Relaxed structures: P-4m2 InGaP2(001) [zincblende (100)] on Cmcm AgCuS(110)

4 cells of InGaP2(001) on 2 of AgCuS(110), with [010] along [1-10]; the film is strained by +1.8% and −2.3% in the plane and +0.3% along its normal. The learned potential PET-MAD placed the film on the substrate, for up to three pairs of terminations. DFT then relaxed up to 6 Å on each side of the interface, with the rest of the substrate held and the rest of the film rigid, and the same atoms of each slab alone.

The interface (28 Ag, 28 Cu, 16 Ga, 16 In, 32 P and 28 S atoms), relaxed in r2SCAN+rVV10:
148
Lattice="7.7853 0 0 0 8.1124 0 0 0 60.48" pbc="T T F"
Cu 1.035 6.071 7.749
Cu 4.927 6.071 7.749
S 2.981 6.085 8.461
S 6.873 6.085 8.461
Ag 0.075 0.081 9.248
Ag 3.968 0.081 9.248
Ag 0.077 3.973 9.25
Ag 3.969 3.973 9.25
S 1.405 2.026 9.787
S 5.298 2.026 9.787
Cu 2.826 6.08 10.745
Cu 6.718 6.08 10.745
Cu 3.361 2.025 11
Cu 7.254 2.025 11
S 0.901 6.085 11.863
S 4.794 6.085 11.863
Ag 2.067 0.04 12.506
Ag 5.96 0.04 12.506
Ag 2.072 4.019 12.509
Ag 5.964 4.019 12.509
S 3.329 2.028 13.238
S 7.221 2.028 13.238
Cu 0.922 6.084 14.108
Cu 4.814 6.084 14.108
Cu 1.398 2.028 14.387
Cu 5.291 2.028 14.387
S 2.884 6.084 15.257
S 6.777 6.084 15.257
Ag 0.166 0 15.945
Ag 4.059 0 15.945
Ag 0.166 4.056 15.945
Ag 4.059 4.056 15.945
S 1.341 2.028 16.633
S 5.233 2.028 16.633
Cu 2.826 6.084 17.503
Cu 6.719 6.084 17.503
Cu 3.303 2.028 17.782
Cu 7.196 2.028 17.782
S 0.896 6.084 18.651
S 4.789 6.084 18.651
Ag 2.071 0 19.339
Ag 5.963 0 19.339
Ag 2.071 4.056 19.339
Ag 5.963 4.056 19.339
S 3.245 2.028 20.027
S 7.138 2.028 20.027
Cu 0.839 6.084 20.897
Cu 4.731 6.084 20.897
Cu 1.315 2.028 21.176
Cu 5.208 2.028 21.176
S 2.801 6.084 22.046
S 6.694 6.084 22.046
Ag 0.083 0 22.734
Ag 3.976 0 22.734
Ag 0.083 4.056 22.734
Ag 3.976 4.056 22.734
S 1.258 2.028 23.422
S 5.15 2.028 23.422
Cu 2.744 6.084 24.292
Cu 6.636 6.084 24.292
Cu 3.22 2.028 24.571
Cu 7.113 2.028 24.571
S 0.813 6.084 25.441
S 4.706 6.084 25.441
Ag 5.854 0.055 26.064
Ag 1.964 4.004 26.064
Ag 6.265 4.355 26.515
Ag 2.369 7.819 26.508
S 3.369 1.997 26.732
S 7.261 2.062 26.732
Cu 1.389 1.903 27.808
Cu 5.282 2.157 27.809
Cu 0.632 5.97 27.761
Cu 4.525 6.205 27.76
Ag 7.215 0.159 28.635
Ag 3.323 3.904 28.635
S 6.45 5.792 28.978
S 2.558 6.385 28.976
S 1.729 1.742 29.972
S 5.623 2.321 29.972
Ga 6.162 4.354 31.028
Ag 2.195 4.829 31.006
Ag 6.089 7.35 31.008
Ga 2.269 7.824 31.027
Cu 7.497 1.691 31.071
Cu 3.603 2.378 31.065
P 0.286 4.083 32.275
P 4.21 4.257 32.307
P 0.319 7.92 32.308
P 4.178 8.094 32.276
In 0.255 1.967 33.792
In 4.147 2.097 33.79
In 0.099 5.985 33.926
In 3.991 6.191 33.926
P 2.189 2.045 35.407
P 6.08 2.018 35.407
P 2.066 6.08 35.495
P 5.959 6.096 35.495
Ga 2.136 0.004 36.733
Ga 6.029 0.004 36.733
Ga 2.136 4.06 36.733
Ga 6.029 4.06 36.733
P 0.19 0.004 38.072
P 4.082 0.004 38.072
P 0.19 4.06 38.072
P 4.082 4.06 38.072
In 0.19 2.032 39.587
In 4.083 2.032 39.587
In 0.19 6.088 39.587
In 4.083 6.088 39.587
P 2.137 2.032 41.179
P 6.029 2.032 41.179
P 2.137 6.088 41.179
P 6.029 6.088 41.179
Ga 2.136 0.004 42.46
Ga 6.029 0.004 42.46
Ga 2.136 4.06 42.46
Ga 6.029 4.06 42.46
P 0.19 0.004 43.799
P 4.082 0.004 43.799
P 0.19 4.06 43.799
P 4.082 4.06 43.799
In 0.19 2.032 45.314
In 4.083 2.032 45.314
In 0.19 6.088 45.314
In 4.083 6.088 45.314
P 2.137 2.032 46.906
P 6.029 2.032 46.906
P 2.137 6.088 46.906
P 6.029 6.088 46.906
Ga 2.136 0.004 48.187
Ga 6.029 0.004 48.187
Ga 2.136 4.06 48.187
Ga 6.029 4.06 48.187
P 0.194 0.001 49.518
P 4.078 0 49.516
P 0.186 4.057 49.516
P 4.087 4.057 49.518
In 0.192 2.03 51.044
In 4.082 2.029 51.04
In 0.19 6.085 51.04
In 4.084 6.086 51.044
P 2.138 1.87 52.722
P 6.03 2.193 52.722
P 6.031 5.926 52.722
P 2.138 6.249 52.722
Ga 6.03 0.004 52.787
Ga 2.138 4.06 52.787

The strained slab of P-4m2 InGaP2(001) [zincblende (100)] alone (16 Ga, 16 In and 32 P atoms), relaxed in r2SCAN+rVV10:
64
Lattice="7.7853 0 0 0 8.1124 0 0 0 34.56" pbc="T T F"
Ga 2.158 0.003 6.926
Ga 6.051 4.059 6.925
P 4.35 0.003 7.054
P 7.752 0.003 7.054
P 0.457 4.059 7.053
P 3.859 4.059 7.053
In 0.21 2.032 8.667
In 4.103 2.031 8.666
In 0.211 6.087 8.667
In 4.103 6.087 8.667
P 2.157 2.03 10.27
P 6.049 2.031 10.27
P 2.157 6.087 10.27
P 6.05 6.086 10.27
Ga 2.158 0.002 11.549
Ga 6.051 0.002 11.549
Ga 2.158 4.058 11.549
Ga 6.051 4.058 11.549
P 0.212 0.002 12.888
P 4.104 0.002 12.888
P 0.212 4.058 12.888
P 4.104 4.058 12.888
In 0.212 2.03 14.403
In 4.105 2.03 14.403
In 0.212 6.086 14.403
In 4.105 6.086 14.403
P 2.159 2.03 15.994
P 6.051 2.03 15.994
P 2.159 6.086 15.994
P 6.051 6.086 15.994
Ga 2.158 0.002 17.276
Ga 6.051 0.002 17.276
Ga 2.158 4.058 17.276
Ga 6.051 4.058 17.276
P 0.212 0.002 18.615
P 4.104 0.002 18.615
P 0.212 4.058 18.615
P 4.104 4.058 18.615
In 0.212 2.03 20.13
In 4.105 2.03 20.13
In 0.212 6.086 20.13
In 4.105 6.086 20.13
P 2.159 2.03 21.722
P 6.051 2.03 21.722
P 2.159 6.086 21.722
P 6.051 6.086 21.722
Ga 2.158 0.002 23.003
Ga 6.051 0.002 23.003
Ga 2.158 4.058 23.003
Ga 6.051 4.058 23.003
P 0.216 -0.001 24.334
P 0.208 4.055 24.332
P 4.109 4.056 24.334
P 4.1 8.111 24.332
In 0.214 2.028 25.86
In 4.105 2.027 25.856
In 0.212 6.083 25.856
In 4.106 6.084 25.86
P 2.16 1.868 27.538
P 6.053 2.191 27.538
P 6.053 5.924 27.538
P 2.16 6.247 27.538
Ga 6.053 0.002 27.603
Ga 2.16 4.058 27.603

The interface (28 Ag, 28 Cu, 16 Ga, 16 In, 32 P and 28 S atoms), relaxed in r2SCAN+rVV10:
148
Lattice="7.7853 0 0 0 8.1124 0 0 0 60.48" pbc="T T F"
Cu 1.035 6.071 7.737
Cu 4.927 6.071 7.737
S 2.981 6.085 8.449
S 6.873 6.085 8.449
Ag 0.075 0.081 9.235
Ag 3.968 0.081 9.235
Ag 0.077 3.973 9.238
Ag 3.969 3.973 9.238
S 1.405 2.026 9.775
S 5.298 2.026 9.775
Cu 2.826 6.08 10.733
Cu 6.718 6.08 10.733
Cu 3.361 2.025 10.988
Cu 7.254 2.025 10.988
S 0.901 6.085 11.851
S 4.794 6.085 11.851
Ag 2.067 0.04 12.494
Ag 5.96 0.04 12.494
Ag 2.072 4.019 12.497
Ag 5.964 4.019 12.497
S 3.329 2.028 13.226
S 7.221 2.028 13.226
Cu 0.922 6.084 14.096
Cu 4.814 6.084 14.096
Cu 1.398 2.028 14.375
Cu 5.291 2.028 14.375
S 2.884 6.084 15.245
S 6.777 6.084 15.245
Ag 0.166 0 15.932
Ag 4.059 0 15.932
Ag 0.166 4.056 15.932
Ag 4.059 4.056 15.932
S 1.341 2.028 16.62
S 5.233 2.028 16.62
Cu 2.826 6.084 17.49
Cu 6.719 6.084 17.49
Cu 3.303 2.028 17.769
Cu 7.196 2.028 17.769
S 0.896 6.084 18.639
S 4.789 6.084 18.639
Ag 2.071 0 19.327
Ag 5.963 0 19.327
Ag 2.071 4.056 19.327
Ag 5.963 4.056 19.327
S 3.245 2.028 20.015
S 7.138 2.028 20.015
Cu 0.839 6.084 20.885
Cu 4.731 6.084 20.885
Cu 1.315 2.028 21.164
Cu 5.208 2.028 21.164
S 2.801 6.084 22.034
S 6.694 6.084 22.034
Ag 0.083 0 22.722
Ag 3.976 0 22.722
Ag 0.083 4.056 22.722
Ag 3.976 4.056 22.722
S 1.258 2.028 23.41
S 5.15 2.028 23.41
Cu 2.744 6.084 24.28
Cu 6.636 6.084 24.28
Cu 3.22 2.028 24.559
Cu 7.113 2.028 24.559
S 0.813 6.084 25.429
S 4.706 6.084 25.429
Ag 5.94 0.029 26.068
Ag 2.059 4.037 26.071
Ag 6.173 4.31 26.468
Ag 2.269 7.874 26.452
S 3.398 1.963 26.729
S 7.291 2.1 26.729
Cu 0.595 5.969 27.715
Cu 4.486 6.215 27.714
Cu 1.449 1.993 27.824
Cu 5.34 2.079 27.822
Ag 7.338 0.195 28.657
Ag 3.445 3.88 28.664
S 6.427 5.906 28.923
S 2.534 6.289 28.923
S 1.535 1.892 30.014
S 5.423 2.205 30.011
Ag 2.096 4.79 30.987
Ag 5.986 7.411 30.986
Cu 7.319 1.647 31.091
Cu 3.429 2.435 31.113
In 6.1 4.448 31.157
In 2.206 7.755 31.155
P 4.023 4.168 32.544
P 0.13 8.046 32.542
P 0.333 4.181 32.562
P 4.224 8.031 32.559
Ga 4.127 2.044 33.792
Ga 0.235 2.058 33.79
Ga 0.045 6.092 33.926
Ga 3.938 6.122 33.927
P 6.066 2.05 35.155
P 2.172 2.051 35.156
P 2.01 6.112 35.244
P 5.903 6.102 35.244
In 2.107 0.022 36.719
In 6 0.022 36.719
In 2.107 4.079 36.719
In 6 4.079 36.719
P 0.161 0.022 38.31
P 4.053 0.022 38.31
P 0.161 4.079 38.31
P 4.053 4.079 38.31
Ga 0.16 2.051 39.591
Ga 4.053 2.051 39.591
Ga 0.16 6.107 39.591
Ga 4.053 6.107 39.591
P 2.107 2.05 40.93
P 5.999 2.05 40.93
P 2.107 6.107 40.93
P 5.999 6.107 40.93
In 2.107 0.022 42.446
In 6 0.022 42.446
In 2.107 4.079 42.446
In 6 4.079 42.446
P 0.161 0.022 44.037
P 4.053 0.022 44.037
P 0.161 4.079 44.037
P 4.053 4.079 44.037
Ga 0.16 2.051 45.318
Ga 4.053 2.051 45.318
Ga 0.16 6.107 45.318
Ga 4.053 6.107 45.318
P 2.107 2.05 46.657
P 5.999 2.05 46.657
P 2.107 6.107 46.657
P 5.999 6.107 46.657
In 2.107 0.022 48.173
In 6 0.022 48.173
In 2.107 4.079 48.173
In 6 4.079 48.173
P 0.148 0.023 49.762
P 4.065 0.022 49.762
P 0.172 4.079 49.762
P 4.041 4.079 49.762
Ga 0.158 2.051 51.069
Ga 4.051 2.052 51.07
Ga 0.158 6.108 51.07
Ga 4.051 6.107 51.069
P 2.106 1.715 52.489
P 5.999 2.395 52.49
P 5.999 5.771 52.489
P 2.106 6.451 52.49
In 5.995 0.027 52.797
In 2.103 4.084 52.797

The strained slab of P-4m2 InGaP2(001) [zincblende (100)] alone (16 Ga, 16 In and 32 P atoms), relaxed in r2SCAN+rVV10:
64
Lattice="7.7853 0 0 0 8.1124 0 0 0 34.56" pbc="T T F"
In 2.108 0.023 6.896
In 6.001 4.079 6.898
P 4.465 0.025 7.295
P 7.536 0.025 7.293
P 0.573 4.081 7.297
P 3.643 4.081 7.296
Ga 0.161 2.052 8.671
Ga 4.053 2.053 8.671
Ga 0.161 6.11 8.671
Ga 4.054 6.11 8.671
P 2.107 2.039 10.037
P 6 2.065 10.036
P 2.107 6.121 10.036
P 6 6.095 10.037
In 2.106 0.024 11.552
In 5.999 0.024 11.552
In 2.106 4.08 11.552
In 5.999 4.08 11.552
P 0.16 0.023 13.143
P 4.052 0.023 13.143
P 0.16 4.08 13.143
P 4.052 4.08 13.143
Ga 0.159 2.052 14.425
Ga 4.052 2.052 14.425
Ga 0.159 6.108 14.425
Ga 4.052 6.108 14.425
P 2.105 2.052 15.764
P 5.998 2.052 15.764
P 2.105 6.108 15.764
P 5.998 6.108 15.764
In 2.106 0.024 17.279
In 5.999 0.024 17.279
In 2.106 4.08 17.279
In 5.999 4.08 17.279
P 0.16 0.023 18.87
P 4.052 0.023 18.87
P 0.16 4.08 18.87
P 4.052 4.08 18.87
Ga 0.159 2.052 20.152
Ga 4.052 2.052 20.152
Ga 0.159 6.108 20.152
Ga 4.052 6.108 20.152
P 2.105 2.052 21.491
P 5.998 2.052 21.491
P 2.105 6.108 21.491
P 5.998 6.108 21.491
In 2.106 0.024 23.006
In 5.999 0.024 23.006
In 2.106 4.08 23.006
In 5.999 4.08 23.006
P 0.147 0.024 24.596
P 4.064 0.024 24.595
P 0.171 4.08 24.595
P 4.04 4.08 24.596
Ga 0.157 2.052 25.903
Ga 4.049 2.053 25.903
Ga 0.157 6.109 25.903
Ga 4.05 6.108 25.903
P 2.105 1.716 27.322
P 5.997 2.396 27.324
P 5.998 5.772 27.322
P 2.105 6.452 27.324
In 5.994 0.028 27.63
In 2.102 4.085 27.63
